Relaxed structures: C2/c Y2SiO5(10-1) on Pa-3 MgSe2(100)

1 cell of Y2SiO5(10-1) on 2 of MgSe2(100), with [010] along [010]; the film is strained by +3.2% and −3.9% in the plane and +0.0% along its normal. The learned potential PET-MAD placed the film on the substrate, for up to three pairs of terminations. DFT then relaxed up to 6 Å on each side of the interface, with the rest of the substrate held and the rest of the film rigid, and the same atoms of each slab alone.

The interface (24 Mg, 80 O, 48 Se, 16 Si and 32 Y atoms), relaxed in r2SCAN+rVV10:
200
Lattice="6.4411 0 0 0 12.8822 0 0 0 51.2" pbc="T T F"
Se 5.731 0.814 6.514
Se 3.928 4.031 6.509
Se 5.731 7.255 6.514
Se 3.928 10.472 6.509
Mg 3.337 0.027 7.44
Mg 6.322 3.251 7.44
Mg 3.337 6.468 7.44
Mg 6.322 9.692 7.44
Se 2.534 2.607 7.831
Se 0.686 5.831 7.834
Se 2.534 9.049 7.831
Se 0.686 12.272 7.834
Se 5.732 2.509 9.864
Se 3.929 5.727 9.866
Se 5.732 8.95 9.864
Se 3.929 12.168 9.866
Mg 3.185 3.2 10.457
Mg 0.034 6.424 10.46
Mg 3.185 9.642 10.457
Mg 0.034 12.865 10.46
Se 2.534 0.686 11.185
Se 0.686 3.907 11.185
Se 2.534 7.127 11.185
Se 0.686 10.348 11.185
Se 5.755 0.686 13.033
Se 3.907 3.907 13.033
Se 5.755 7.127 13.033
Se 3.907 10.348 13.033
Mg 3.22 0 13.719
Mg 0 3.22 13.719
Mg 3.22 6.441 13.719
Mg 0 9.662 13.719
Se 2.534 2.534 14.405
Se 0.686 5.755 14.405
Se 2.534 8.976 14.405
Se 0.686 12.196 14.405
Se 5.755 2.534 16.253
Se 3.907 5.755 16.253
Se 5.755 8.976 16.253
Se 3.907 12.196 16.253
Mg 0 0 16.94
Mg 3.22 3.22 16.94
Mg 0 6.441 16.94
Mg 3.22 9.662 16.94
Se 2.534 0.686 17.626
Se 0.686 3.907 17.626
Se 2.534 7.127 17.626
Se 0.686 10.348 17.626
Se 3.976 3.901 19.39
Se 5.742 0.66 19.528
Se 5.812 7.133 19.49
Se 3.877 10.342 19.525
Mg 0.079 3.241 20.105
Mg 3.252 6.407 20.104
Mg 3.155 12.86 20.142
Mg 6.411 9.659 20.231
Se 2.626 2.57 20.812
Se 0.731 5.734 20.845
Se 2.501 8.963 20.892
Se 0.622 12.177 20.956
Se 5.846 2.573 22.6
Se 4.237 5.757 22.604
Se 3.794 12.156 22.834
Se 5.615 8.92 23.02
Mg 3.407 3.328 23.279
Mg 3.021 9.654 23.464
Se 2.364 0.968 23.702
Se 2.568 7.011 23.711
Mg 6.184 0.201 23.766
Se 0.783 3.708 24.186
Mg 0.005 6.472 24.262
Se 0.248 10.548 24.391
O 3.881 3.51 25.255
O 5.333 1.059 25.513
O 3.057 9.925 25.466
O 1.166 7.762 25.725
Y 3.421 5.609 25.937
Y 3.407 12.192 25.891
O 5.479 6.191 26.015
Si 4.509 2.33 26.182
O 1.319 12.551 26.236
Si 2.271 8.805 26.364
Y 1.005 1.816 26.731
Y 5.764 8.455 26.804
O 3.293 1.558 26.984
O 3.467 7.859 26.991
O 5.539 2.984 27.269
O 1.671 4.218 27.349
O 5.221 10.618 27.461
O 1.379 9.433 27.572
Y 6.074 5.128 27.976
Y 0.805 11.535 28.063
O 3.862 5.304 28.174
O 3.04 11.818 28.159
O 1.104 0.895 28.747
Si 2.494 4.61 28.72
O 5.715 7.31 28.71
Si 4.35 11.074 28.763
Y 3.367 1.123 29.249
O 1.722 5.932 29.328
Y 3.441 7.559 29.256
O 5.11 12.382 29.398
O 2.687 3.36 29.694
O 4.094 9.809 29.711
O 5.983 4.657 30.271
O 0.866 11.122 30.319
O 4.968 2.105 30.605
O 1.852 8.527 30.621
Y 0.223 0.484 30.751
Y 0.173 6.921 30.752
O 2.455 0.848 31.205
O 4.383 7.287 31.205
Si 5.639 3.44 31.286
Si 1.198 9.882 31.286
Y 2.68 3.033 31.946
Y 4.159 9.475 31.945
O 0.486 2.77 32.033
O 6.352 9.214 32.036
O 4.652 3.953 32.479
O 2.188 10.396 32.477
O 2.191 5.232 32.58
O 4.648 11.676 32.576
O 6.355 6.416 33.019
O 0.484 12.859 33.018
Y 4.16 6.157 33.11
Y 2.679 12.598 33.108
O 2.453 1.901 33.848
Si 1.201 5.748 33.769
O 4.385 8.343 33.848
Si 5.638 12.19 33.767
Y 0.221 2.268 34.301
Y 0.175 8.711 34.301
O 4.992 0.641 34.471
O 1.845 7.083 34.473
O 0.86 4.534 34.768
O 5.976 10.975 34.766
O 4.083 5.811 35.354
O 2.752 12.251 35.353
O 5.062 3.261 35.648
O 1.773 9.703 35.646
Y 3.394 1.635 35.818
Y 3.444 8.079 35.818
O 1.163 2 36.271
O 5.676 8.443 36.271
Si 4.418 4.596 36.353
Si 2.419 11.036 36.352
Y 0.939 4.188 37.012
Y 5.9 10.629 37.013
O 3.131 3.927 37.102
O 3.707 10.366 37.1
O 5.409 5.109 37.544
O 1.431 11.548 37.546
O 1.427 6.389 37.643
O 5.412 12.827 37.647
O 3.135 1.13 38.085
O 3.705 7.573 38.085
Y 0.939 0.87 38.176
Y 5.899 7.311 38.175
Si 4.421 0.462 38.836
Si 2.417 6.903 38.833
O 1.164 3.056 38.915
O 5.673 9.496 38.915
Y 3.396 3.424 39.368
Y 3.441 9.863 39.368
O 5.066 1.796 39.539
O 1.772 8.237 39.537
O 2.741 5.676 39.828
O 4.097 12.117 39.83
O 0.892 0.51 40.405
O 5.95 6.949 40.403
O 4.942 4.387 40.734
O 1.895 10.827 40.737
Y 0.239 2.751 40.891
Y 0.157 9.191 40.891
O 2.524 3.075 41.365
Si 5.611 5.733 41.393
O 4.312 9.512 41.364
Si 1.226 12.174 41.394
O 0.475 4.988 42.054
Y 2.702 5.302 42.108
O 6.359 11.43 42.05
Y 4.132 11.743 42.108
O 4.67 6.234 42.632
O 2.163 12.672 42.637
O 4.702 0.945 42.738
O 2.133 7.384 42.742
O 0.557 2.226 43.108
O 6.279 8.665 43.105
Y 2.813 2.12 43.281
Y 4.023 8.561 43.281
Si 5.782 1.423 43.892
Si 1.052 7.865 43.894
O 2.269 4.151 43.981
O 4.569 10.593 43.978
Y 0.187 4.481 44.198
Y 0.213 10.924 44.195
O 5.015 2.701 44.582
O 1.819 9.144 44.582
O 6.37 0.164 44.703
O 0.462 6.607 44.705

The strained slab of C2/c Y2SiO5(10-1) alone (80 O, 16 Si and 32 Y atoms), relaxed in r2SCAN+rVV10:
128
Lattice="6.4411 0 0 0 12.8822 0 0 0 33.6" pbc="T T F"
O 4.519 1.15 7.027
O 3.385 3.733 7.274
O 3.023 10.146 7.264
O 1.685 7.619 7.513
Y 3.353 12.27 7.746
Y 3.269 5.854 7.811
Si 4.186 2.473 7.906
O 5.355 6.218 7.997
Si 2.46 8.929 8.149
O 1.308 12.771 8.051
O 5.501 3.019 8.74
Y 5.948 8.25 8.707
Y 1.014 1.943 8.76
O 3.69 8.162 8.943
O 3.206 1.782 9.061
O 1.372 9.466 9.262
O 5.308 10.608 9.299
O 1.42 4.205 9.458
Y 5.845 5.05 9.815
Y 0.834 11.574 9.89
O 3.667 5.358 9.962
O 3.074 11.822 9.975
O 5.753 7.25 10.611
Si 4.402 11.073 10.577
O 1.087 0.916 10.658
Si 2.379 4.657 10.695
Y 3.457 7.614 11.142
Y 3.387 1.129 11.159
O 5.136 12.403 11.221
O 1.794 5.999 11.411
O 2.731 3.407 11.63
O 4.129 9.854 11.587
O 5.949 4.665 12.14
O 0.877 11.135 12.178
O 4.988 2.118 12.486
O 1.858 8.571 12.496
Y 0.222 0.508 12.643
Y 0.172 6.946 12.644
O 2.455 0.872 13.097
O 4.383 7.311 13.097
Si 5.638 3.464 13.178
Si 1.197 9.906 13.178
Y 2.679 3.057 13.839
Y 4.158 9.499 13.838
O 0.485 2.794 13.925
O 6.351 9.238 13.928
O 4.651 3.977 14.371
O 2.188 10.42 14.369
O 2.19 5.256 14.472
O 4.647 11.7 14.468
O 0.483 0.001 14.91
O 6.354 6.441 14.911
Y 4.159 6.181 15.002
Y 2.678 12.622 15.001
O 2.452 1.925 15.741
Si 1.2 5.772 15.662
O 4.384 8.367 15.74
Si 5.637 12.214 15.659
Y 0.22 2.292 16.194
Y 0.175 8.735 16.194
O 4.992 0.665 16.363
O 1.845 7.107 16.365
O 0.86 4.558 16.66
O 5.975 10.999 16.658
O 4.083 5.835 17.246
O 2.752 12.275 17.245
O 5.061 3.285 17.54
O 1.773 9.727 17.539
Y 3.393 1.659 17.71
Y 3.443 8.104 17.71
O 1.162 2.025 18.163
Si 4.418 4.62 18.245
O 5.675 8.468 18.163
Si 2.418 11.06 18.245
Y 0.938 4.212 18.904
Y 5.9 10.653 18.905
O 3.131 3.951 18.995
O 3.706 10.39 18.992
O 5.408 5.134 19.436
O 1.43 11.572 19.438
O 1.427 6.414 19.535
O 5.411 12.851 19.539
O 3.134 1.154 19.977
O 3.704 7.597 19.977
Y 0.938 0.894 20.069
Y 5.898 7.336 20.067
Si 4.421 0.486 20.728
Si 2.416 6.927 20.726
O 1.163 3.08 20.807
O 5.673 9.521 20.807
Y 3.395 3.449 21.26
Y 3.441 9.887 21.26
O 5.065 1.82 21.432
O 1.771 8.261 21.429
O 2.74 5.7 21.72
O 4.096 12.141 21.722
O 0.891 0.534 22.298
O 5.949 6.973 22.296
O 4.941 4.411 22.626
O 1.895 10.851 22.63
Y 0.238 2.775 22.784
Y 0.156 9.215 22.783
O 2.523 3.099 23.257
Si 5.61 5.757 23.285
O 4.311 9.537 23.256
Si 1.225 12.198 23.286
O 0.475 5.012 23.946
O 6.359 11.454 23.942
Y 2.701 5.326 24
Y 4.131 11.767 24.001
O 4.67 6.258 24.525
O 2.162 12.696 24.53
O 4.702 0.969 24.63
O 2.133 7.408 24.634
O 0.556 2.25 25
O 6.278 8.689 24.997
Y 2.812 2.145 25.173
Y 4.022 8.585 25.174
Si 5.781 1.447 25.784
Si 1.052 7.889 25.787
O 2.268 4.175 25.873
O 4.568 10.617 25.87
Y 0.186 4.506 26.09
Y 0.212 10.948 26.087
O 5.015 2.725 26.474
O 1.818 9.168 26.474
O 6.37 0.188 26.595
O 0.461 6.631 26.598

The interface (24 Mg, 80 O, 48 Se, 16 Si and 32 Y atoms), relaxed in r2SCAN+rVV10:
200
Lattice="6.4411 0 0 0 12.8822 0 0 0 53.76" pbc="T T F"
Se 5.731 0.814 7.419
Se 3.928 4.031 7.415
Se 5.731 7.255 7.419
Se 3.928 10.472 7.415
Mg 3.337 0.027 8.345
Mg 6.322 3.251 8.346
Mg 3.337 6.468 8.345
Mg 6.322 9.692 8.346
Se 2.534 2.607 8.736
Se 0.686 5.831 8.739
Se 2.534 9.049 8.736
Se 0.686 12.272 8.739
Se 5.732 2.509 10.77
Se 3.929 5.727 10.771
Se 5.732 8.95 10.77
Se 3.929 12.168 10.771
Mg 3.185 3.2 11.362
Mg 0.034 6.424 11.366
Mg 3.185 9.642 11.362
Mg 0.034 12.865 11.366
Se 2.534 0.686 12.09
Se 0.686 3.907 12.09
Se 2.534 7.127 12.09
Se 0.686 10.348 12.09
Se 5.755 0.686 13.939
Se 3.907 3.907 13.939
Se 5.755 7.127 13.939
Se 3.907 10.348 13.939
Mg 3.22 0 14.625
Mg 0 3.22 14.625
Mg 3.22 6.441 14.625
Mg 0 9.662 14.625
Se 2.534 2.534 15.311
Se 0.686 5.755 15.311
Se 2.534 8.976 15.311
Se 0.686 12.196 15.311
Se 5.755 2.534 17.159
Se 3.907 5.755 17.159
Se 5.755 8.976 17.159
Se 3.907 12.196 17.159
Mg 0 0 17.845
Mg 3.22 3.22 17.845
Mg 0 6.441 17.845
Mg 3.22 9.662 17.845
Se 2.534 0.686 18.531
Se 0.686 3.907 18.531
Se 2.534 7.127 18.531
Se 0.686 10.348 18.531
Se 5.703 0.653 20.306
Se 3.938 3.893 20.388
Se 5.813 7.186 20.352
Se 3.895 10.363 20.478
Mg 0.001 3.12 21.048
Mg 3.301 6.462 21.042
Mg 0.04 9.736 21.075
Mg 3.133 12.874 21.073
Se 0.757 5.736 21.627
Se 2.573 2.527 21.78
Se 2.552 8.959 21.845
Se 0.571 12.244 21.816
Se 5.921 2.405 23.582
Se 4.146 5.827 23.57
Se 5.758 8.953 23.805
Se 3.966 12.298 24.034
Mg 0.291 6.479 24.061
Mg 3.515 3.352 24.229
Mg 3.156 9.646 24.488
Se 0.735 10.768 24.561
Se 0.828 4.005 24.686
Se 2.723 7.001 25.084
Se 2.253 0.354 25.421
Mg 5.955 0.157 25.731
O 3.684 3.211 26.192
O 3.526 9.779 26.538
O 1.105 8.447 26.706
O 6.01 1.859 26.799
Y 5.776 9.659 26.773
Y 1.636 2.777 27.128
O 5.557 11.814 27.335
Si 4.733 2.715 27.359
Si 2.316 9.145 27.503
O 1.567 4.849 27.558
Y 3.471 5.778 27.906
Y 3.391 12.115 27.912
O 5.068 4.123 28.125
O 1.808 10.543 28.226
O 3.847 1.699 28.318
O 2.93 8.02 28.49
O 5.221 6.766 29.03
O 5.908 9.383 29.007
O 1.79 0.312 29.229
O 0.873 2.848 29.225
Y 0.342 5.076 29.33
Y 0.113 11.559 29.41
O 2.601 5.489 29.922
Si 5.691 8.059 29.918
O 4.326 11.891 29.865
Si 1.143 1.548 30.104
Y 4.083 1.155 30.634
O 6.274 0.812 30.706
O 0.517 7.385 30.698
Y 2.7 7.613 30.689
O 4.691 8.485 31.141
O 2.106 1.945 31.348
O 4.593 3.28 31.304
O 2.208 9.772 31.296
O 0.443 4.542 31.664
O 6.357 10.972 31.664
Y 2.65 4.277 31.789
Y 4.158 10.71 31.786
Si 5.618 3.844 32.445
Si 1.181 10.285 32.447
O 2.433 6.437 32.526
O 4.365 12.879 32.526
Y 0.156 0.365 32.979
Y 0.201 6.804 32.979
O 4.973 5.178 33.148
O 1.826 11.619 33.151
O 5.956 2.63 33.444
O 0.841 9.07 33.446
O 2.733 3.906 34.031
O 4.064 10.348 34.032
O 1.754 1.357 34.324
O 5.042 7.798 34.326
Y 3.374 6.171 34.496
Y 3.424 12.616 34.495
O 5.656 0.098 34.949
O 1.143 6.537 34.949
Si 2.399 2.69 35.031
Si 4.399 9.132 35.031
Y 5.881 2.283 35.691
Y 0.919 8.725 35.69
O 3.687 2.02 35.778
O 3.112 8.464 35.78
O 1.411 3.203 36.224
O 5.389 9.646 36.222
O 5.392 4.482 36.325
O 1.408 10.926 36.321
O 3.115 5.666 36.763
O 3.685 12.109 36.763
Y 0.919 5.407 36.854
Y 5.879 11.848 36.853
Si 4.402 4.998 37.514
Si 2.397 11.44 37.511
O 5.654 1.151 37.593
O 1.145 7.593 37.593
Y 3.422 1.518 38.046
Y 3.376 7.961 38.046
O 5.046 6.333 38.217
O 1.752 12.773 38.215
O 4.061 3.784 38.512
O 2.735 10.225 38.511
O 0.843 5.061 39.099
O 5.953 11.501 39.097
O 1.822 2.511 39.393
O 4.974 8.953 39.391
Y 0.153 0.885 39.563
Y 0.203 7.329 39.562
O 4.364 1.25 40.016
O 2.436 7.693 40.016
Si 1.178 3.846 40.097
Si 5.62 10.286 40.097
O 6.332 3.177 40.847
Y 4.139 3.438 40.757
O 0.466 9.615 40.844
Y 2.66 9.879 40.758
O 2.155 4.364 41.293
O 4.645 10.803 41.295
O 4.62 5.612 41.389
O 2.177 12.051 41.39
O 6.361 0.411 41.836
O 0.437 6.854 41.837
Y 4.148 0.105 41.974
Y 2.65 6.547 41.974
O 4.388 2.297 42.649
Si 5.606 6.141 42.571
O 2.408 8.738 42.65
Si 1.191 12.58 42.573
Y 0.274 2.635 43.082
Y 0.083 9.075 43.081
O 1.897 0.994 43.284
O 4.898 7.439 43.279
O 6.011 4.921 43.536
O 0.783 11.36 43.536
O 2.714 6.232 44.26
O 4.091 12.676 44.259
O 1.867 3.617 44.4
O 4.931 10.058 44.409
Y 3.61 2.086 44.605
Y 3.186 8.528 44.606
O 5.74 2.429 45.022
O 1.056 8.867 45.022
Si 2.435 4.945 45.239
Si 4.361 11.389 45.242
Y 5.961 4.417 45.656
Y 0.83 10.857 45.657
O 3.817 4.304 45.838
O 2.975 10.754 45.836
O 1.335 5.313 46.354
O 5.459 11.758 46.359

The strained slab of C2/c Y2SiO5(10-1) alone (80 O, 16 Si and 32 Y atoms), relaxed in r2SCAN+rVV10:
128
Lattice="6.4411 0 0 0 12.8822 0 0 0 33.6" pbc="T T F"
O 5.46 2.415 6.715
O 1.351 8.858 6.717
O 2.972 3.397 7.245
O 3.837 9.841 7.245
Y 0.825 3.32 7.414
Y 5.985 9.76 7.416
Si 4.362 2.77 7.839
Si 2.449 9.213 7.84
O 1.055 5.304 8.068
O 5.757 11.744 8.069
Y 3.182 5.631 8.478
Y 3.63 12.072 8.478
O 4.934 4.106 8.664
O 1.878 10.547 8.668
O 4.1 1.483 8.818
O 2.713 7.924 8.817
O 0.796 2.805 9.538
O 6.015 9.245 9.539
O 1.914 0.282 9.8
O 4.898 6.722 9.801
Y 0.085 5.079 10.01
Y 0.286 11.52 10.011
O 2.405 5.417 10.431
O 4.406 11.858 10.432
Si 1.201 1.582 10.505
Si 5.61 8.022 10.506
Y 4.152 1.168 11.106
Y 2.66 7.609 11.107
O 6.367 0.864 11.231
O 0.445 7.304 11.232
O 2.186 2.116 11.685
O 4.626 8.556 11.687
O 4.656 3.354 11.765
O 2.157 9.794 11.769
Y 2.671 4.292 12.32
O 0.473 4.554 12.251
Y 4.142 10.733 12.321
O 6.339 10.994 12.252
Si 5.625 3.862 12.973
Si 1.188 10.303 12.975
O 4.372 0.015 13.054
O 2.44 6.455 13.054
Y 0.163 0.383 13.507
Y 0.208 6.822 13.507
O 4.979 5.195 13.676
O 1.832 11.637 13.679
O 5.963 2.647 13.972
O 0.847 9.088 13.974
O 2.74 3.923 14.559
O 4.07 10.366 14.56
O 1.76 1.375 14.852
O 5.049 7.815 14.854
Y 3.381 6.189 15.024
Y 3.431 12.633 15.023
O 5.663 0.115 15.477
O 1.15 6.555 15.477
Si 2.406 2.708 15.558
Si 4.405 9.15 15.559
Y 5.887 2.301 16.219
Y 0.925 8.742 16.218
O 3.693 2.037 16.306
O 3.118 8.481 16.308
O 5.396 9.664 16.75
O 1.418 3.22 16.752
O 1.414 10.944 16.849
O 5.399 4.499 16.852
O 3.121 5.684 17.291
O 3.692 12.127 17.291
Y 0.926 5.424 17.382
Y 5.886 11.866 17.381
Si 4.408 5.016 18.042
Si 2.404 11.457 18.039
O 5.66 1.168 18.121
O 1.151 7.61 18.121
Y 3.428 1.535 18.574
Y 3.383 7.979 18.574
O 5.053 6.35 18.745
O 1.758 12.791 18.743
O 4.068 3.801 19.04
O 2.742 10.243 19.039
O 0.85 5.079 19.627
O 5.96 11.519 19.625
O 1.828 2.529 19.921
O 4.981 8.971 19.919
Y 0.16 0.902 20.091
Y 0.21 7.347 20.09
O 4.37 1.268 20.544
O 2.442 7.711 20.544
Si 1.185 3.863 20.625
Si 5.626 10.303 20.625
Y 4.146 3.456 21.285
Y 2.667 9.896 21.286
O 6.339 3.195 21.375
O 0.473 9.633 21.372
O 2.162 4.382 21.821
O 4.651 10.82 21.823
O 4.626 5.63 21.917
O 2.184 12.068 21.918
O 6.368 0.428 22.364
O 0.444 6.872 22.365
Y 4.155 0.123 22.502
Y 2.656 6.564 22.502
Si 5.612 6.159 23.099
Si 1.197 12.597 23.101
O 4.394 2.315 23.177
O 2.415 8.756 23.178
Y 0.28 2.653 23.61
Y 0.09 9.093 23.609
O 1.903 1.012 23.811
O 4.904 7.456 23.807
O 6.018 4.939 24.064
O 0.789 11.378 24.064
O 2.721 6.25 24.788
O 4.097 12.693 24.786
O 1.873 3.635 24.927
O 4.938 10.076 24.937
Y 3.616 2.103 25.133
Y 3.192 8.545 25.134
O 5.747 2.447 25.55
O 1.062 8.885 25.55
Si 2.441 4.963 25.767
Si 4.368 11.407 25.77
Y 5.968 4.435 26.184
Y 0.836 10.875 26.184
O 3.823 4.321 26.366
O 2.982 10.771 26.363
O 1.341 5.331 26.881
O 5.465 11.775 26.887
